Relaxed structures from a DFT study of gaseous HfI4; name: hafnium tetraiodide

They can include metastable forms and fragments. An ion may have rearranged or come apart. Learned potentials proposed many of the starting structures.

The cation of HfI4 (1 Hf and 4 I atoms, charge +1, doublet), relaxed in ωB97X-D3(BJ):
5
pbc="F F F"
Hf 0.24 -0.119 0.159
I 0.745 -2.665 0.204
I -0.482 0.871 -2.247
I 1.87 1.382 1.511
I -2.373 0.531 0.373

The anion of HfI4 (1 Hf and 4 I atoms, charge -1, doublet), relaxed in ωB97X-D3(BJ):
5
pbc="F F F"
Hf 0.002 -0.003 -0.004
I 0.333 -2.715 -0.06
I 0.499 0.686 -2.601
I 1.547 1.797 1.353
I -2.381 0.235 1.312
